Relaxed structures: R-3m NaYS2(0001) on P63/mmc BaAgSb(10-10)

10 cells of NaYS2(0001) on 3 of BaAgSb(10-10), with [1-540] along [1-21-3]; the film is strained by +2.5% and −3.8% in the plane and +0.6% along its normal. The learned potential PET-MAD placed the film on the substrate, for up to three pairs of terminations. DFT then relaxed up to 6 Å on each side of the interface, with the rest of the substrate held and the rest of the film rigid, and the same atoms of each slab alone.

The interface (36 Ag, 36 Ba, 30 Na, 60 S, 36 Sb and 30 Y atoms), relaxed in r2SCAN+rVV10:
228
Lattice="4.8441 9.2083 0 -9.6881 9.2083 0 0 0 60.48" pbc="T T F"
Ag -2.42 6.901 7.275
Ag 2.424 6.901 7.275
Ag -2.42 16.109 7.275
Sb -4.842 6.899 8.337
Sb 0.002 6.899 8.337
Sb -4.842 16.107 8.337
Ba -2.421 4.609 9.826
Ba 2.423 4.609 9.826
Ba -7.262 9.203 9.823
Ba -2.418 9.203 9.823
Ba 2.426 9.203 9.823
Ba -2.421 13.817 9.826
Sb 0.003 2.301 11.076
Ag -4.843 6.907 11.139
Ag 0.001 6.907 11.139
Sb -4.841 11.509 11.076
Sb 0.003 11.509 11.076
Ag -4.843 16.116 11.139
Sb -7.266 6.906 12.539
Sb -2.422 6.906 12.539
Sb 2.422 6.906 12.539
Ag -2.417 2.301 12.56
Ag -7.261 11.51 12.56
Ag -2.417 11.51 12.56
Ba 0 0 13.943
Ba -4.844 4.604 13.943
Ba 0 4.604 13.943
Ba -4.844 9.208 13.943
Ba 0 9.208 13.943
Ba -4.844 13.812 13.943
Sb -2.422 2.302 15.341
Ag -7.266 6.906 15.341
Ag -2.422 6.906 15.341
Ag 2.422 6.906 15.341
Sb -7.266 11.51 15.341
Sb -2.422 11.51 15.341
Ag 0 2.302 16.74
Sb -4.844 6.906 16.74
Sb 0 6.906 16.74
Ag -4.844 11.51 16.74
Ag 0 11.51 16.74
Sb -4.844 16.115 16.74
Ba -2.422 4.604 18.138
Ba 2.422 4.604 18.138
Ba -7.266 9.208 18.138
Ba -2.422 9.208 18.138
Ba 2.422 9.208 18.138
Ba -2.422 13.812 18.138
Sb 0 2.302 19.537
Ag -4.844 6.906 19.537
Ag 0 6.906 19.537
Sb -4.844 11.51 19.537
Sb 0 11.51 19.537
Ag -4.844 16.115 19.537
Ag -2.422 2.302 20.935
Sb -7.266 6.906 20.935
Sb -2.422 6.906 20.935
Sb 2.422 6.906 20.935
Ag -7.266 11.51 20.935
Ag -2.422 11.51 20.935
Ba 0 0 22.333
Ba -4.844 4.604 22.333
Ba 0 4.604 22.333
Ba -4.844 9.208 22.333
Ba 0 9.208 22.333
Ba -4.844 13.812 22.333
Sb -2.422 2.302 23.732
Ag -7.266 6.906 23.732
Ag -2.422 6.906 23.732
Ag 2.422 6.906 23.732
Sb -7.266 11.51 23.732
Sb -2.422 11.51 23.732
Ag 0 2.302 25.13
Sb -4.844 6.906 25.13
Sb 0 6.906 25.13
Ag -4.844 11.51 25.13
Ag 0 11.51 25.13
Sb -4.844 16.115 25.13
Ba -2.422 4.604 26.528
Ba 2.422 4.604 26.528
Ba -7.266 9.208 26.528
Ba -2.422 9.208 26.528
Ba 2.422 9.208 26.528
Ba -2.422 13.812 26.528
Sb 0.015 2.319 27.9
Sb -4.866 11.475 27.899
Sb 0.016 11.495 27.869
Ag -4.845 16.131 27.941
Ag -4.848 6.941 27.957
Ag -0.001 6.904 27.957
Ag -2.414 11.45 29.197
Ag -2.415 2.383 29.269
Sb -2.412 6.942 29.448
Sb 2.44 6.898 29.419
Ag -7.275 11.471 29.363
Sb -2.464 16.146 29.453
Ba -0.03 13.758 30.547
Ba -4.843 13.689 30.583
Ba -0.103 0.143 30.654
Ba 0.049 4.561 30.708
Ba -4.879 9.216 30.711
Ba 0.106 9.283 30.662
Sb -2.389 11.465 31.927
Sb -2.405 2.515 32.025
Sb -7.307 11.464 32.161
Ag -4.843 11.351 33.405
Ag 0.062 11.647 33.371
Ag -0.108 2.135 33.598
Na -2.805 5.187 33.86
Na -8.214 8.075 34.003
Na -6.748 14.095 34.041
Na -1.862 9.483 34.151
Na -2.527 13.394 34.164
S 4.51 9.376 35.504
S 0.501 10.227 35.537
S -4.288 14.887 35.455
S -1.3 3.833 35.634
S 1.536 6.557 35.578
S -2.368 7.392 35.604
S -6.16 8.417 35.601
S -0.307 13.914 35.552
S -3.356 11.182 35.652
S -7.132 12.09 35.743
Y 3.746 7.213 37.031
Y 2.812 10.857 36.992
Y 0.885 4.42 37.14
Y -0.097 8.062 37.067
Y -4 8.986 37.122
Y -7.832 9.951 37.132
Y -1.043 11.77 37.128
Y -2.001 15.486 37.081
Y -2.966 5.301 37.209
Y -4.964 12.717 37.181
S 0.159 2.241 38.632
S 2.131 8.728 38.57
S -1.744 9.611 38.615
S 1.17 12.342 38.635
S -2.687 13.337 38.617
S -3.689 16.968 38.591
S -0.762 5.96 38.686
S -4.661 6.844 38.656
S -5.597 10.543 38.682
S -6.557 14.299 38.657
Na -1.429 3.793 40.411
Na 1.477 6.556 40.411
Na -2.398 7.476 40.411
Na -6.273 8.397 40.411
Na 4.383 9.318 40.411
Na 0.508 10.239 40.411
Na -3.367 11.16 40.411
Na -7.242 12.081 40.411
Na -0.461 13.922 40.411
Na -4.336 14.843 40.411
S 0.855 4.409 42.184
S -3.02 5.33 42.184
S 3.762 7.172 42.184
S -0.113 8.093 42.184
S -3.989 9.013 42.184
S -7.864 9.934 42.184
S 2.793 10.855 42.184
S -1.082 11.776 42.184
S -4.958 12.697 42.184
S -2.051 15.459 42.184
Y 0.185 2.259 43.709
Y -0.783 5.942 43.709
Y -4.659 6.863 43.709
Y 2.123 8.704 43.709
Y -1.752 9.625 43.709
Y -5.627 10.546 43.709
Y 1.154 12.388 43.709
Y -2.721 13.309 43.709
Y -6.596 14.229 43.709
Y -3.69 16.992 43.709
S -1.453 3.79 45.234
S 1.453 6.552 45.234
S -2.422 7.473 45.234
S -6.297 8.394 45.234
S 4.36 9.315 45.234
S 0.484 10.236 45.234
S -3.391 11.157 45.234
S -7.266 12.077 45.234
S -0.484 13.919 45.234
S -4.359 14.84 45.234
Na 0.831 4.407 47.006
Na -3.044 5.328 47.006
Na 3.738 7.169 47.006
Na -0.138 8.09 47.006
Na -4.013 9.011 47.006
Na -7.888 9.932 47.006
Na 2.769 10.853 47.006
Na -1.106 11.774 47.006
Na -4.982 12.694 47.006
Na -2.075 15.457 47.006
S 0.208 2.267 48.788
S -0.761 5.95 48.788
S -4.695 6.854 48.787
S 2.087 8.695 48.787
S -1.73 9.634 48.788
S -5.664 10.537 48.787
S 1.118 12.379 48.787
S -2.698 13.317 48.788
S -6.632 14.22 48.787
S -3.667 17 48.788
Y -1.495 3.782 50.259
Y -2.464 7.465 50.259
Y 4.318 9.307 50.259
Y -3.433 11.149 50.259
Y -4.402 14.832 50.259
Y 1.462 6.555 50.355
Y -6.288 8.397 50.355
Y 0.494 10.238 50.355
Y -7.257 12.08 50.355
Y -0.475 13.922 50.355
S -3.093 5.329 51.803
S 3.688 7.17 51.803
S -4.062 9.012 51.803
S 2.719 10.854 51.803
S -5.031 12.695 51.803
S 0.74 4.391 51.863
S -0.229 8.074 51.863
S -7.979 9.916 51.863
S -1.198 11.758 51.863
S -2.167 15.441 51.863
Na 0.032 2.233 53.217
Na -0.936 5.916 53.217
Na -1.905 9.6 53.217
Na -2.874 13.283 53.217
Na -3.843 16.966 53.217

The strained slab of R-3m NaYS2(0001) alone (30 Na, 60 S and 30 Y atoms), relaxed in r2SCAN+rVV10:
120
Lattice="4.8441 9.2083 0 -9.6881 9.2083 0 0 0 33.6" pbc="T T F"
Na 0.347 2.275 7.296
Na -0.622 5.958 7.294
Na -1.59 9.642 7.294
Na -2.559 13.327 7.294
Na -3.53 17.009 7.294
S -1.328 3.803 8.645
S -2.297 7.485 8.644
S 4.484 9.328 8.646
S -3.266 11.169 8.643
S -4.235 14.854 8.644
S 1.536 6.55 8.707
S -6.215 8.392 8.704
S 0.568 10.234 8.706
S -7.183 12.077 8.707
S -0.401 13.917 8.706
Y -3.022 5.317 10.149
Y 3.759 7.16 10.148
Y -3.992 9.001 10.145
Y 2.79 10.843 10.148
Y -4.959 12.686 10.146
Y 0.906 4.409 10.253
Y -0.064 8.092 10.253
Y -7.812 9.936 10.255
Y -1.032 11.776 10.252
Y -2 15.46 10.252
S 0.171 2.244 11.723
S -0.798 5.928 11.723
S -4.613 6.865 11.721
S 2.168 8.706 11.722
S -1.767 9.61 11.721
S -5.582 10.547 11.72
S 1.199 12.39 11.722
S -2.736 13.295 11.721
S -6.551 14.231 11.721
S -3.705 16.977 11.722
Na -1.428 3.787 13.5
Na 1.478 6.549 13.5
Na -2.397 7.47 13.5
Na -6.272 8.391 13.5
Na 4.385 9.312 13.5
Na 0.509 10.233 13.5
Na -3.366 11.153 13.5
Na -7.241 12.074 13.5
Na -0.459 13.916 13.5
Na -4.335 14.837 13.5
S 0.857 4.403 15.273
S -3.019 5.324 15.273
S 3.763 7.165 15.273
S -0.112 8.086 15.273
S -3.988 9.007 15.273
S -7.863 9.928 15.273
S 2.794 10.849 15.273
S -1.081 11.77 15.273
S -4.956 12.69 15.273
S -2.05 15.453 15.273
Y 0.187 2.252 16.797
Y -0.782 5.936 16.797
Y -4.657 6.856 16.797
Y 2.124 8.698 16.797
Y -1.751 9.619 16.797
Y -5.626 10.54 16.797
Y 1.156 12.382 16.797
Y -2.72 13.302 16.797
Y -6.595 14.223 16.797
Y -3.689 16.986 16.797
S -1.452 3.784 18.323
S 1.455 6.546 18.323
S -2.421 7.467 18.323
S -6.296 8.388 18.323
S 4.361 9.309 18.323
S 0.486 10.229 18.323
S -3.389 11.15 18.323
S -7.265 12.071 18.323
S -0.483 13.913 18.323
S -4.358 14.834 18.323
Na 0.832 4.401 20.095
Na -3.043 5.322 20.095
Na 3.739 7.163 20.095
Na -0.136 8.084 20.095
Na -4.012 9.005 20.095
Na -7.887 9.926 20.095
Na 2.77 10.847 20.095
Na -1.105 11.767 20.095
Na -4.98 12.688 20.095
Na -2.074 15.451 20.095
S 0.209 2.261 21.877
S -0.76 5.944 21.877
S -4.694 6.847 21.876
S 2.088 8.689 21.876
S -1.728 9.628 21.877
S -5.662 10.531 21.876
S 1.119 12.372 21.876
S -2.697 13.311 21.877
S -6.631 14.214 21.876
S -3.666 16.994 21.877
Y -1.494 3.776 23.348
Y -2.463 7.459 23.348
Y 4.319 9.301 23.348
Y -3.432 11.143 23.348
Y -4.401 14.826 23.348
Y 1.464 6.549 23.444
Y -6.287 8.39 23.444
Y 0.495 10.232 23.444
Y -7.256 12.074 23.444
Y -0.474 13.915 23.444
S -3.092 5.322 24.892
S 3.689 7.164 24.892
S -4.061 9.006 24.892
S 2.721 10.848 24.892
S -5.03 12.689 24.892
S 0.741 4.385 24.952
S -0.228 8.068 24.952
S -7.978 9.909 24.952
S -1.196 11.751 24.952
S -2.165 15.435 24.952
Na 0.034 2.227 26.306
Na -0.935 5.91 26.306
Na -1.904 9.593 26.306
Na -2.873 13.277 26.306
Na -3.842 16.96 26.306
